Relaxed surfaces of Bi8Zr3Ti5O28 (P1)

Miller indices refer to the conventional cell with roughly a = 7.5 Å, b = 7.5 Å, c = 10.7 Å, alpha = 90.2°, beta = 90.4°, gamma = 90.1°. A slab's termination, or an adsorbate's site, needn't be the most stable one. Unless it was free, the lattice is the bulk crystal's, which may come from another functional.

A (100) slab (16 Bi, 56 O, 10 Ti and 6 Zr atoms), relaxed in r2SCAN with the first 34 atoms held:
88
Lattice="7.5447 0 0 -0.0333 10.6248 0 0 0 28.7212" pbc="T T F"
Bi 4.307 8.464 11.743
O 2.296 9.728 11.733
Bi 0.501 8.086 11.836
O 6.082 7.079 11.852
O 4.533 1.426 12.726
O 7.501 1.421 12.74
O 0.941 4.089 12.703
O 3.743 4.218 12.687
Bi 2.435 0.667 13.145
Ti 2.236 5.416 13.151
Ti 6.148 0.263 13.297
Bi 5.634 5.584 13.4
O 0.935 6.86 13.59
O 7.414 9.427 13.591
O 3.798 6.71 13.651
O 4.597 9.38 13.677
O 5.963 0.893 15.044
O 2.1 4.729 15.058
O 6.035 7.192 15.092
Zr 0.44 8.177 15.194
Ti 4.1 8.206 15.18
O 2.382 8.773 15.195
Bi 0.556 3.18 15.376
O 6.047 4.394 15.5
O 2.292 1.819 15.569
Bi 4.289 2.814 15.63
O 3.837 6.703 16.468
O 4.759 9.258 16.545
O 0.177 9.616 16.625
O 0.63 6.755 16.693
Bi 5.948 5.94 16.934
Zr 6.072 0.137 17.028
Zr 2.276 5.543 17.078
Bi 2.001 0.364 17.216
O 5.934 7.877 7.196
O 2.406 8.219 7.272
O 5.81 1.095 7.617
O 1.944 4.783 7.593
Bi 4.379 2.643 7.841
Bi 0.591 3.181 7.785
Zr 0.387 8.057 7.757
Ti 4.195 8.078 7.892
O 2.271 1.761 8.006
O 6.055 4.184 8.062
O 0.143 9.652 8.833
O 4.008 6.635 9.003
O 4.432 9.407 9.06
O 0.546 6.786 9.182
Zr 6.028 0.208 9.402
Zr 2.239 5.486 9.46
Bi 2.035 0.433 9.633
O 4.512 1.656 9.849
Bi 5.793 5.283 9.778
O 0.805 3.956 9.881
O 3.84 4.159 9.941
O 0.097 1.435 9.978
O 2.294 2.035 11.415
O 6.052 3.455 11.373
O 2.155 6.22 11.416
O 5.848 10.033 11.397
Ti 0.334 2.85 11.463
Ti 4.218 2.839 11.45
O 4.72 1.677 17.421
O 0.842 3.995 17.383
O 3.781 4.067 17.397
O 0.152 1.484 17.472
O 2.337 6.449 18.934
O 2.342 1.981 18.992
Ti 4.352 2.955 18.97
O 6.004 9.933 18.951
Ti 0.452 2.873 19.078
O 6.08 3.7 19.104
O 2.239 9.744 19.494
O 6.044 6.855 19.616
Bi 4.151 8.272 19.718
Bi 0.378 8.202 19.79
O 4.65 1.576 20.241
O 7.387 1.556 20.239
O 1.088 4.157 20.202
O 3.775 4.235 20.24
Ti 6.145 0.153 20.546
Ti 2.246 5.637 20.536
Bi 2.731 0.706 20.813
Bi 5.613 5.226 20.875
O 3.857 6.596 21.2
O 1.036 6.775 21.249
O 4.441 9.843 21.183
O 7.252 9.574 21.277

A (11-2) slab (24 Bi, 84 O, 15 Ti and 9 Zr atoms), relaxed in r2SCAN with the first 44 atoms held:
132
Lattice="10.6393 0 0 -0.0497 15.0774 0 0 0 25.0416" pbc="T T F"
O 9.886 3.007 11.27
O 8.438 6.753 11.287
O 1.764 7.021 11.301
O 10.094 10.573 11.301
O 5.703 10.67 11.347
Bi 4.228 12.258 11.34
O 8.378 14.42 11.316
O 1.72 14.394 11.357
Ti 9.169 1.209 11.534
O 5.719 3.147 11.468
Bi 4.213 4.737 11.47
Ti 9.149 4.924 11.531
Zr 9.169 8.725 11.476
Zr 9.204 12.447 11.452
O 5.423 14.359 11.739
Bi 3.934 1.106 11.84
O 2.844 3.033 11.835
O 5.41 6.828 11.795
Bi 3.996 8.733 11.906
O 2.818 10.655 11.861
O 10.422 0.628 12.841
O 7.915 1.742 12.801
O 7.802 4.511 12.755
O 10.519 5.267 12.751
O 7.673 12.11 12.755
O 7.801 9.283 12.871
O 10.579 12.873 12.888
O 10.373 8.3 13.076
Zr 1.208 6.85 13.249
Ti 1.127 14.338 13.169
Ti 6.635 3.015 13.316
Ti 6.578 10.539 13.318
O 5.149 12.181 13.521
Bi 6.514 13.943 13.497
O 2.624 0.633 13.556
O 5.18 1.684 13.557
Bi 1.481 3.368 13.57
O 2.689 8.267 13.629
Bi 1.424 10.927 13.55
O 5.223 4.616 13.671
Bi 6.34 6.492 13.658
O 5.165 9.208 13.659
O 2.481 5.272 13.772
O 2.359 12.889 13.764
O 4.059 6.781 7.179
O 3.55 10.79 7.231
O 3.584 2.848 7.37
O 4.05 14.319 7.41
O 7.41 3.311 7.614
Bi 9.779 8.292 7.576
Bi 9.772 0.786 7.686
O 0.593 6.787 7.729
Zr 3.822 8.766 7.746
O 7.314 10.662 7.71
O 0.655 14.472 7.736
Zr 3.776 4.873 7.851
Ti 3.827 1.063 8.021
Bi 9.073 4.679 7.971
O 10.462 10.481 8.025
Bi 9.011 12.172 7.956
Ti 3.825 12.511 7.959
O 10.474 2.989 8.107
O 8.211 6.944 8.093
O 8.256 14.364 8.112
O 5.298 1.371 9.045
O 2.402 8.542 9.003
O 5.314 9.047 8.952
O 5.171 12.068 9.111
O 2.548 0.846 9.228
O 5.143 4.62 9.227
O 2.434 5.237 9.185
O 2.5 12.777 9.159
Ti 6.568 10.533 9.304
Zr 6.604 3.028 9.376
Ti 1.108 6.589 9.539
Ti 1.176 14.185 9.506
Bi 6.863 7.077 9.711
O 10.454 8.347 9.729
Bi 1.075 10.318 9.685
Bi 6.846 14.618 9.717
O 10.499 0.796 9.821
O 7.915 11.96 9.82
O 10.472 12.897 9.778
Bi 0.931 2.783 9.861
O 8.001 4.538 9.887
O 10.494 5.336 9.948
O 7.823 1.491 10.005
O 7.666 9.088 10.049
O 4.557 6.791 15.017
O 7.295 3.218 15.089
O 7.206 10.654 15.105
O 0.32 14.536 15.109
Zr 3.926 1.167 15.208
O 3.019 3.109 15.208
O 0.262 6.847 15.207
Ti 3.919 8.593 15.19
O 2.989 10.526 15.222
Bi 9.519 8.663 15.311
O 4.927 14.387 15.346
Ti 3.828 4.979 15.378
Zr 3.847 12.529 15.36
Bi 9.336 1.233 15.566
O 0.165 10.564 15.645
O 0.142 3.245 15.694
O 7.965 14.457 15.794
Bi 9.22 12.584 15.967
Bi 9.153 5.051 16.112
O 7.979 7.067 16.142
O 5.329 8.899 16.387
O 5.122 4.359 16.491
O 2.617 8.263 16.528
O 2.493 0.884 16.65
O 2.567 5.6 16.552
O 2.474 13.276 16.56
O 5.285 1.649 16.686
Ti 6.598 3.191 16.74
Ti 1.054 14.436 16.743
Ti 1.121 6.783 16.834
O 4.915 11.794 16.869
Zr 6.55 10.699 16.988
Bi 1.61 10.101 17.106
O 7.763 1.609 17.212
Bi 1.449 2.671 17.225
Bi 6.444 14.969 17.21
O 0.033 1.034 17.307
O 0.182 8.449 17.264
O 7.731 4.373 17.541
Bi 6.427 7.431 17.527
O 7.85 12.104 17.46
O 10.521 13.259 17.474
O 10.609 5.611 17.578
O 7.252 9.182 18.171

A (010) slab (16 Bi, 56 O, 10 Ti and 6 Zr atoms), relaxed in r2SCAN with the first 33 atoms held:
88
Lattice="7.5439 0 0 -0.0352 10.6248 0 0 0 29.208" pbc="T T F"
O 2.457 0.912 11.729
Zr 0.245 5.115 11.666
O 5.916 1.879 11.793
Bi 3.839 9.979 11.832
O 4.374 3.942 13.211
O 7.19 3.958 13.234
O 3.401 6.43 13.154
O 0.587 6.606 13.166
Ti 5.91 2.452 13.509
Bi 2.474 2.182 13.736
Ti 2.158 7.769 13.679
Bi 6.342 7.845 13.678
O 3.436 9.224 13.935
O 4.413 1.274 14.018
O 0.562 9.045 14.017
O 7.281 1.406 14.163
Bi 4.129 5.072 15.045
O 2.18 0.636 15.29
Bi 0.122 4.729 15.34
O 5.759 9.77 15.35
O 5.829 3.471 15.441
O 6.228 6.271 15.442
Zr 0.197 10.533 15.446
O 2.588 3.574 15.506
O 2.175 7.25 15.466
Ti 4.011 10.394 15.542
O 4.343 1.235 16.835
O 3.465 9.239 16.903
O 7.38 1.057 17.127
O 0.667 9.191 17.058
Ti 2.17 7.788 17.265
Zr 5.945 2.493 17.393
Bi 6.111 7.49 17.493
Bi 4.397 4.629 7.208
O 2.304 0.076 7.491
O 5.781 10.148 7.579
O 5.54 3.086 7.855
O 1.975 7.127 7.957
Zr 0.269 10.432 8.068
Bi 0.608 5.333 8.207
O 5.714 5.935 8.16
Ti 4.004 10.437 8.204
O 2.558 4.191 8.281
O 7.52 1.194 9.324
O 3.647 9.041 9.329
O 4.286 1.129 9.398
O 0.685 9.184 9.49
Ti 2.141 7.723 9.622
Zr 5.945 2.515 9.818
O 7.494 3.907 9.94
Bi 5.539 7.347 9.861
Bi 2.505 2.751 10.016
O 0.618 6.488 10.034
O 4.371 3.742 10.423
O 3.511 6.613 10.352
O 2.167 4.391 11.539
O 5.767 5.856 11.474
O 6.268 8.774 11.616
Bi 0.393 10.145 11.596
O 2.052 8.659 11.658
Ti 3.944 5.172 11.798
O 7.495 3.901 17.449
Bi 2.597 2.575 17.55
O 0.553 6.636 17.671
O 4.338 3.82 17.77
O 3.353 6.519 17.832
O 5.817 5.916 18.993
Bi 0.434 10.372 19.076
O 5.804 1.555 19.172
Zr 0.32 5.049 19.233
O 2.134 8.767 19.206
O 2.204 4.183 19.273
Ti 4.007 5.255 19.342
O 6.426 8.803 19.479
O 2.549 1.285 19.576
Bi 4.157 10.434 19.893
O 7.188 3.726 20.517
O 4.475 3.852 20.569
O 3.38 6.402 20.575
O 0.677 6.507 20.602
Ti 6.164 2.207 20.849
Ti 2.327 7.964 20.851
O 7.36 1.02 21.196
Bi 2.792 2.746 21.155
Bi 6.699 7.744 21.333
O 3.684 9.01 21.43
O 4.466 1.347 21.491
O 0.882 8.796 21.739

A (011) slab (16 Bi, 56 O, 10 Ti and 6 Zr atoms), relaxed in r2SCAN with the first 37 atoms held:
88
Lattice="7.5439 0 0 -0.0775 13.0116 0 0 0 27.3017" pbc="T T F"
O 7.337 0.746 11.423
O 5.787 3.69 11.449
O 0.545 7.563 11.414
O 6.225 10.241 11.493
O 2.546 3.736 11.561
Bi 0.08 4.774 12.096
Bi 4.087 5.224 12.054
Bi 0.322 11.606 12.091
Bi 3.797 11.085 12.282
Zr 5.903 1.761 12.472
Ti 2.115 8.213 12.505
Bi 6.3 8.276 12.549
Bi 2.544 1.78 12.583
O 6.185 5.97 13.073
O 2.379 12.414 13.101
O 7.398 2.821 13.444
O 0.52 9.057 13.52
O 4.297 2.541 13.641
O 3.393 9.251 13.557
O 5.916 0.153 13.714
O 2.133 6.755 13.661
O 2.146 2.304 15.033
O 5.717 8.875 15.027
O 3.401 4.795 15.248
O 0.552 4.963 15.194
O 4.336 11.381 15.176
Ti 2.128 6.15 15.438
O 7.204 11.405 15.371
Ti 5.832 12.636 15.444
Zr 0.245 2.863 15.487
Ti 3.86 2.967 15.538
Bi 6.069 5.775 15.451
Ti 3.969 9.272 15.546
Zr 0.155 9.441 15.547
Bi 2.397 12.285 15.473
O 5.765 3.618 15.818
O 2.102 10.124 15.843
O 5.936 4.856 7.696
O 2.023 11.396 7.7
O 5.736 0.227 8.936
O 2.174 6.81 8.856
O 0.515 9.245 8.982
O 4.417 2.666 9.07
O 3.484 9.202 9.139
O 7.311 2.715 9.183
Ti 5.913 4.097 9.159
Ti 2.077 10.645 9.161
Bi 2.573 3.595 9.28
Bi 6.134 10.115 9.278
Zr 0.095 0.82 9.427
O 2.184 1.358 9.418
Zr 0.302 7.211 9.426
Ti 3.778 7.475 9.513
O 5.78 7.909 9.47
Ti 4.06 0.624 9.572
O 4.276 5.364 9.919
O 0.491 11.74 9.94
O 7.267 5.367 9.997
O 3.422 11.916 10.012
O 3.44 7.495 11.342
O 4.286 1.048 11.357
O 2.026 10.06 11.516
O 4.429 1.053 16.048
O 3.488 7.498 15.977
O 7.269 0.968 16.066
O 0.688 7.466 16.11
O 4.293 9.699 17.397
O 3.368 2.97 17.461
O 0.623 3.283 17.513
O 2.113 5.844 17.491
O 5.711 12.438 17.548
O 6.42 5.779 17.635
O 7.156 9.301 17.641
O 2.666 12.338 17.677
Bi 0.234 0.549 18.241
Bi 4.206 0.977 18.193
Bi 3.976 6.974 18.236
Bi 0.432 7.318 18.266
Ti 2.376 4.26 18.497
Zr 5.987 10.726 18.569
Bi 2.699 10.406 18.81
O 6.204 1.763 18.969
Bi 6.724 3.947 18.962
O 2.409 8.128 19.001
O 3.811 5.049 19.269
O -0.013 11.67 19.344
O 1.145 4.291 19.824
O 4.511 10.718 19.873
